Relaxed structures: I41/amd ScPO4(110) on I4/mcm KN3(101)

2 cells of ScPO4(110) on 2 of KN3(101), with [1-1-1] along [1-1-1]; the film is strained by +4.5% and −1.0% in the plane and −1.7% along its normal. The learned potential PET-MAD placed the film on the substrate, for up to three pairs of terminations. DFT then relaxed up to 6 Å on each side of the interface, with the rest of the substrate held and the rest of the film rigid, and the same atoms of each slab alone.

The interface (16 K, 48 N, 64 O, 16 P and 16 Sc atoms), relaxed in r2SCAN+rVV10:
160
Lattice="-2.1676 5.0578 0 -8.8378 -5.0578 0 0 0 51.2" pbc="T T F"
N -2.505 2.523 6.812
N -3.518 2.282 7.338
N -4.547 2.027 7.873
K -9.915 -0.816 8.291
K -4.247 -0.776 8.262
N -7.14 -0.116 8.846
N -1.5 -0.026 9.003
N -7.12 0.917 9.405
N -1.468 1.013 9.539
N -7.115 1.95 9.967
N -1.43 2.06 10.084
K -4.282 2.758 10.595
K -7.614 -2.155 10.743
N -3.925 -0.071 11.132
N -9.511 0.044 11.067
N -10.383 -0.391 11.726
N -4.837 -0.45 11.765
N -5.751 -0.83 12.401
N -2.415 4.234 12.383
K -7.587 1.374 12.918
K -2.084 1.374 12.918
N -8.17 -2.87 13.428
N -4.835 2.187 13.428
N -8.17 -1.869 14.056
N -4.835 3.188 14.056
N -8.17 -0.869 14.685
N -2.668 -0.868 14.685
K -10.922 -0.055 15.195
K -5.419 -0.055 15.195
N -5.083 -2.905 15.705
N -1.748 2.153 15.705
N -6.003 -3.299 16.334
N -2.668 1.759 16.334
N -6.923 -3.693 16.962
N -3.588 1.365 16.962
K -8.754 -1.485 17.472
K -3.251 -1.484 17.472
N -6.003 -0.671 17.983
N -2.668 4.387 17.983
N -6.003 0.33 18.611
N -0.5 0.33 18.611
N -9.338 -3.727 19.239
N -6.003 1.331 19.239
K -6.583 -2.916 19.779
K -3.25 2.134 19.779
N -8.418 -0.711 20.273
N -2.906 -0.71 20.266
N -9.295 -1.139 20.929
N -3.8 -1.119 20.915
N -10.174 -1.568 21.583
N -4.692 -1.525 21.562
K -6.559 0.713 22.001
K -1.026 0.662 21.954
N -7.2 -3.569 22.621
N -3.852 1.493 22.641
N -7.162 -2.489 23.106
N -3.821 2.571 23.132
N -7.122 -1.425 23.592
N -3.785 3.634 23.62
K -9.773 -0.829 24.504
K -4.292 -0.699 24.508
N -6.976 2.017 25.827
N -5.942 -3.328 25.896
N -7.067 -3.624 25.957
O -2.779 -1.252 26.625
O -2.538 4.803 26.572
O -8.286 -1.244 26.722
O -5.82 -0.337 26.706
P -1.554 -0.766 27.409
P -7.05 -0.78 27.496
Sc -8.605 -3.335 27.595
Sc -5.499 1.793 27.581
O -1.761 0.523 28.293
O -3.472 2.986 28.257
O -6.84 -2.07 28.384
O -7.256 0.532 28.358
O -9.619 -2.094 28.982
O -4.141 -2.045 28.986
O -9.953 0.489 28.98
O -4.475 0.544 28.966
Sc -5.962 -3.303 29.823
P -9.791 -0.805 29.812
P -4.306 -0.74 29.807
Sc -2.628 1.758 29.757
O -5.539 -1.121 30.648
O -3.053 -0.385 30.628
O -2.209 3.899 30.63
O -8.557 -0.42 30.651
O -7.466 -2.932 31.249
O -1.117 1.382 31.24
O -4.142 2.132 31.235
O -6.63 1.388 31.252
P -8.714 -3.301 32.08
Sc -7.05 -0.774 32.08
Sc -1.547 -0.774 32.08
P -5.379 1.756 32.08
O -8.552 -4.591 32.908
O -8.876 -2.012 32.91
O -5.217 0.466 32.908
O -5.541 3.046 32.91
O -6.123 -2.013 33.529
O -7.969 0.466 33.534
O -2.467 0.466 33.534
O -2.788 3.045 33.529
P -5.964 -3.301 34.361
Sc -9.797 -0.771 34.361
Sc -4.295 -0.771 34.361
P -2.629 1.757 34.361
O -7.215 -3.66 35.188
O -3.88 1.398 35.188
O -6.884 2.117 35.19
O -1.381 2.117 35.19
O -8.296 -1.132 35.812
O -2.793 -1.132 35.812
O -5.799 -0.41 35.812
O -2.464 4.648 35.812
Sc -8.717 -3.303 36.642
P -7.047 -0.773 36.641
P -1.544 -0.772 36.641
Sc -5.382 1.754 36.642
O -6.885 -2.063 37.469
O -7.208 0.517 37.471
O -1.706 0.517 37.471
O -3.55 2.995 37.469
O -9.637 -2.063 38.096
O -4.134 -2.063 38.096
O -9.958 0.516 38.09
O -4.455 0.516 38.09
Sc -5.962 -3.3 38.922
P -9.8 -0.772 38.922
P -4.297 -0.772 38.922
Sc -2.627 1.758 38.922
O -5.537 -1.148 39.76
O -8.56 -0.395 39.761
O -3.057 -0.395 39.761
O -2.202 3.91 39.76
O -7.48 -2.921 40.358
O -6.616 1.378 40.359
O -1.113 1.378 40.359
O -4.145 2.137 40.358
P -8.715 -3.301 41.188
Sc -7.049 -0.774 41.224
Sc -1.546 -0.774 41.224
P -5.38 1.757 41.188
O -8.526 -4.591 42.02
O -8.902 -2.011 42.02
O -5.191 0.467 42.02
O -5.567 3.047 42.02
O -6.241 -2.016 42.692
O -7.855 0.468 42.694
O -2.353 0.468 42.694
O -2.906 3.042 42.692
Sc -9.796 -0.772 43.38
Sc -4.294 -0.772 43.38
P -5.964 -3.301 43.588
P -2.629 1.756 43.588
O -7.146 -3.893 44.369
O -4.78 -2.709 44.368
O -3.811 1.165 44.369
O -1.445 2.349 44.368

The strained slab of I41/amd ScPO4(110) alone (64 O, 16 P and 16 Sc atoms), relaxed in r2SCAN+rVV10:
96
Lattice="-2.1676 5.0578 0 -8.8378 -5.0578 0 0 0 32" pbc="T T F"
O -8.223 -1.368 7.139
O -2.72 -1.368 7.139
O -5.859 -0.178 7.137
O -0.357 -0.178 7.137
P -7.041 -0.774 7.922
P -1.538 -0.774 7.922
Sc -8.71 -3.305 8.112
Sc -5.375 1.753 8.112
O -6.756 -2.057 8.811
O -7.323 0.512 8.811
O -1.82 0.512 8.811
O -3.421 3.001 8.811
O -9.604 -2.066 9.485
O -4.101 -2.066 9.485
O -9.979 0.519 9.484
O -4.476 0.519 9.483
Sc -5.956 -3.301 10.286
P -9.792 -0.773 10.316
P -4.289 -0.773 10.315
Sc -2.621 1.757 10.286
O -5.529 -1.149 11.144
O -8.553 -0.395 11.144
O -3.05 -0.396 11.144
O -2.194 3.909 11.144
O -7.465 -2.926 11.739
O -6.614 1.382 11.74
O -1.112 1.382 11.74
O -4.13 2.132 11.739
P -8.707 -3.301 12.578
Sc -7.042 -0.774 12.579
Sc -1.539 -0.774 12.579
P -5.372 1.756 12.578
O -8.545 -4.591 13.406
O -8.868 -2.012 13.408
O -5.21 0.466 13.406
O -5.533 3.046 13.408
O -6.115 -2.013 14.028
O -7.962 0.466 14.033
O -2.459 0.466 14.033
O -2.78 3.045 14.028
P -5.957 -3.301 14.86
Sc -9.79 -0.771 14.86
Sc -4.287 -0.771 14.86
P -2.622 1.757 14.86
O -7.207 -3.66 15.686
O -3.872 1.398 15.686
O -6.876 2.117 15.689
O -1.373 2.117 15.689
O -8.288 -1.132 16.311
O -2.785 -1.132 16.311
O -5.791 -0.41 16.311
O -2.456 4.648 16.311
Sc -8.71 -3.303 17.14
P -7.039 -0.773 17.14
P -1.537 -0.772 17.14
Sc -5.374 1.754 17.14
O -6.877 -2.063 17.968
O -7.201 0.517 17.97
O -1.698 0.517 17.97
O -3.542 2.995 17.968
O -9.629 -2.063 18.595
O -4.127 -2.063 18.595
O -9.95 0.516 18.589
O -4.448 0.516 18.589
Sc -5.955 -3.3 19.421
P -9.792 -0.772 19.421
P -4.289 -0.772 19.421
Sc -2.619 1.758 19.421
O -5.529 -1.148 20.259
O -8.552 -0.395 20.26
O -3.05 -0.395 20.26
O -2.194 3.91 20.259
O -7.472 -2.921 20.857
O -6.609 1.378 20.858
O -1.106 1.378 20.858
O -4.137 2.137 20.857
P -8.707 -3.301 21.686
Sc -7.042 -0.774 21.723
Sc -1.539 -0.774 21.723
P -5.372 1.757 21.686
O -8.519 -4.591 22.519
O -8.894 -2.011 22.519
O -5.184 0.467 22.519
O -5.559 3.047 22.519
O -6.233 -2.016 23.191
O -7.848 0.468 23.193
O -2.345 0.468 23.193
O -2.898 3.042 23.191
Sc -9.789 -0.772 23.879
Sc -4.286 -0.772 23.879
P -5.956 -3.301 24.087
P -2.621 1.756 24.087
O -7.139 -3.893 24.868
O -4.773 -2.709 24.866
O -3.804 1.165 24.868
O -1.438 2.349 24.866
